Relaxed point defects in TaHf3C4 (Pm-3m)

Each is one defect in a periodic cell, named by the atoms that it adds and removes. Nearby atoms may have rearranged, and its site needn't be the most stable one. Unless it was free, the lattice is the bulk crystal's, which may come from another functional.

Cu in place of one Hf atom (C36CuHf26Ta9, net moment 1.2 μB), relaxed in r2SCAN:
72
Lattice="0 -4.5891 -9.1782 -9.1782 0 4.5891 -4.5891 9.1782 0" pbc="T T T"
Hf -4.594 -2.3 -6.88
C -2.345 -2.295 -6.886
C -4.591 0.003 -6.885
Hf -2.265 -0.032 -6.885
C -6.886 2.292 -6.88
Hf -4.585 2.275 -6.878
Hf -6.857 4.614 -6.882
C -4.592 4.568 -6.886
Ta -9.18 -4.562 -4.558
C -9.178 -2.296 -4.611
Hf -6.914 -2.295 -4.56
C -4.589 -2.295 -4.589
Hf -2.264 -2.294 -4.618
C -11.464 -0.01 -4.582
Ta -9.18 -0.021 -4.574
C -6.892 -0.009 -4.582
Ta -4.589 -0.015 -4.583
C -2.286 -0.01 -4.598
Hf -11.47 2.295 -4.58
C -9.178 2.298 -4.586
Hf -6.884 2.295 -4.589
C -4.589 2.291 -4.593
Hf -2.297 2.294 -4.598
C -11.481 4.599 -4.58
Ta -9.178 4.604 -4.595
C -6.875 4.598 -4.596
Ta -4.588 4.61 -4.604
C -4.589 6.885 -4.568
Cu -9.178 -2.295 -2.295
C -6.833 -2.295 -2.292
Hf -4.585 -2.289 -2.299
C -9.175 0.021 -2.292
Hf -6.911 -0.025 -2.296
C -4.585 0.002 -2.296
Hf -2.286 0.001 -2.295
C -11.473 2.295 -2.295
Hf -9.183 2.314 -2.3
C -6.881 2.297 -2.298
Hf -4.588 2.29 -2.296
C -2.293 2.294 -2.301
Hf -11.502 4.621 -2.293
C -9.176 4.587 -2.293
Hf -6.877 4.595 -2.297
C -4.587 4.59 -2.293
C -6.882 6.885 -2.29
Hf -4.582 6.888 -2.275
Ta -9.177 -0.027 -0.031
C -6.891 -0.008 -0.009
Ta -4.589 0 0
C -2.287 0.008 0.009
C -9.179 2.298 -0.004
Hf -6.888 2.292 -0.007
C -4.59 2.296 -0.005
Hf -2.271 2.293 0.028
C -11.482 4.599 -0.008
Ta -9.181 4.606 -0.006
C -6.884 4.589 0
Ta -4.587 4.572 0.006
Hf -11.497 6.885 -0.028
C -9.177 6.882 0.005
Hf -6.879 6.886 0.007
C -4.588 6.88 0.004
C -9.178 0 2.295
Hf -6.892 -0.001 2.295
Hf -9.185 2.291 2.275
C -6.885 2.293 2.29
Hf -11.473 4.589 2.295
C -9.181 4.588 2.293
Hf -6.891 4.584 2.297
C -11.474 6.885 2.301
Hf -9.179 6.888 2.296
C -9.183 9.177 2.296

Cu in place of one Ta atom (C36CuHf27Ta8), relaxed in r2SCAN:
72
Lattice="0 -4.5891 -9.1782 -9.1782 0 4.5891 -4.5891 9.1782 0" pbc="T T T"
Hf -4.589 -2.305 -6.883
C -2.286 -2.303 -6.892
C -4.588 -0.007 -6.877
Hf -2.295 0 -6.894
C -6.874 2.301 -6.89
Hf -4.587 2.317 -6.902
Hf -6.854 4.589 -6.905
C -4.587 4.587 -6.747
Hf -6.906 -2.313 -4.591
C -4.582 -2.288 -4.59
Hf -2.285 -2.294 -4.59
C 0 -2.295 -4.589
C -9.176 -2.158 -4.592
Ta -9.188 0.01 -4.603
C -6.873 0.006 -4.593
Ta -4.587 -0.002 -4.591
C -2.301 -0.001 -4.596
Hf -11.494 2.324 -4.589
C -9.172 2.3 -4.592
Hf -6.875 2.302 -4.59
C -4.585 2.283 -4.584
Hf -2.295 2.295 -4.589
C -11.336 4.592 -4.587
Ta -9.168 4.603 -4.599
C -6.879 4.592 -4.583
Ta -4.576 4.599 -4.579
Hf -9.178 -2.316 -2.324
C -6.89 -2.301 -2.304
Hf -4.589 -2.295 -2.295
C -9.181 0.006 -2.3
Hf -6.891 -0.001 -2.304
C -4.595 -0.004 -2.306
Hf -2.276 -0.002 -2.272
C -11.479 2.304 -2.301
Hf -9.179 2.304 -2.302
C -6.884 2.295 -2.295
Hf -4.588 2.285 -2.288
C -2.288 2.285 -2.288
Hf -11.491 4.591 -2.317
C -9.173 4.593 -2.283
Hf -6.877 4.59 -2.285
C -4.586 4.583 -2.289
C -6.877 6.89 -2.285
Hf -4.589 6.905 -2.265
Ta -9.192 -0.01 -0.01
C -6.889 -0.003 -0.006
Ta -4.599 -0.014 0.01
C -2.431 -0.003 -0.002
Cu 0 0 0
C -9.182 2.306 -0.006
Hf -6.893 2.288 0.001
C -4.596 2.289 0.003
Hf -2.273 2.265 0
C -11.466 4.59 0.007
Ta -9.18 4.591 0.002
C -6.895 4.584 0.004
Ta -4.579 4.579 0.014
C -2.295 4.589 0
C -4.591 6.747 0.003
Hf -11.483 6.883 0
C -9.185 6.877 0.001
Hf -6.862 6.902 0.002
C -9.181 0.002 2.158
Hf -6.914 0 2.316
C -4.589 0 2.295
Hf -9.181 2.272 2.313
C -6.893 2.288 2.301
Hf -11.472 4.59 2.305
C -9.179 4.596 2.288
Hf -6.884 4.589 2.295
C -11.481 6.892 2.303
Hf -9.179 6.894 2.294

Cu in place of one C atom (C35CuHf27Ta9), relaxed in r2SCAN:
72
Lattice="0 -4.5891 -9.1782 -9.1782 0 4.5891 -4.5891 9.1782 0" pbc="T T T"
Hf -4.594 -2.299 -6.875
C -2.295 -2.288 -6.884
C -4.589 0 -6.884
Hf -2.297 -0.016 -6.867
C -6.883 2.288 -6.884
Hf -4.584 2.299 -6.893
C -9.173 4.589 -6.884
Hf -6.884 4.589 -6.884
C -4.594 4.589 -6.883
C -9.188 -2.295 -4.59
C -4.577 -2.29 -4.589
Hf -2.285 -2.279 -4.586
C 0 -2.293 -4.588
Hf -6.878 -2.136 -4.588
Ta -9.178 0 -4.589
C -6.883 0.01 -4.59
Ta -4.565 0.012 -4.586
C -2.29 0.002 -4.592
Hf -11.478 2.136 -4.591
C -9.169 2.295 -4.588
Hf -6.869 2.277 -4.588
C -4.586 2.296 -4.587
Hf -2.296 2.282 -4.576
Cu -11.473 4.589 -4.589
Ta -8.984 4.584 -4.583
C -6.861 4.589 -4.586
Ta -4.616 4.585 -4.574
Hf -9.175 -2.301 -2.301
C -6.883 -2.29 -2.292
C -9.179 0 -2.295
Hf -6.882 0.015 -2.278
C -4.59 0.002 -2.295
Hf -2.305 -0.001 -2.312
C -11.473 2.289 -2.29
Hf -9.185 2.3 -2.299
C -6.88 2.291 -2.292
Hf -4.589 2.295 -2.295
C -2.299 2.298 -2.297
C -9.167 4.589 -2.291
Hf -6.873 4.59 -2.277
C -4.589 4.587 -2.294
Hf -9.181 6.876 -2.302
C -6.884 6.884 -2.295
Hf -4.586 6.891 -2.287
Hf -11.476 4.586 -2.139
Ta -9.207 -0.002 -0.009
C -6.889 0.003 -0.011
Ta -4.562 0.004 -0.015
C -2.317 0 -0.003
Ta -0.195 0.005 -0.006
C -9.178 2.295 0
Hf -6.882 2.307 -0.013
C -4.592 2.294 -0.002
Hf -2.309 2.312 -0.001
C -11.467 4.586 0.011
Ta -9.15 4.591 0.009
C -6.889 4.587 0.003
Ta -4.613 4.578 -0.003
C -2.296 4.579 0
Hf -11.473 6.884 0
C -9.178 6.882 -0.001
Hf -6.894 6.868 -0.003
C -4.601 6.879 -0.001
Hf -6.881 0.004 2.139
C -9.19 0.001 2.291
Hf -9.172 2.289 2.299
C -6.883 2.3 2.29
Hf -11.475 4.574 2.278
C -9.177 4.589 2.295
Hf -6.881 4.605 2.278
C -11.473 6.879 2.292
Hf -9.182 6.89 2.301
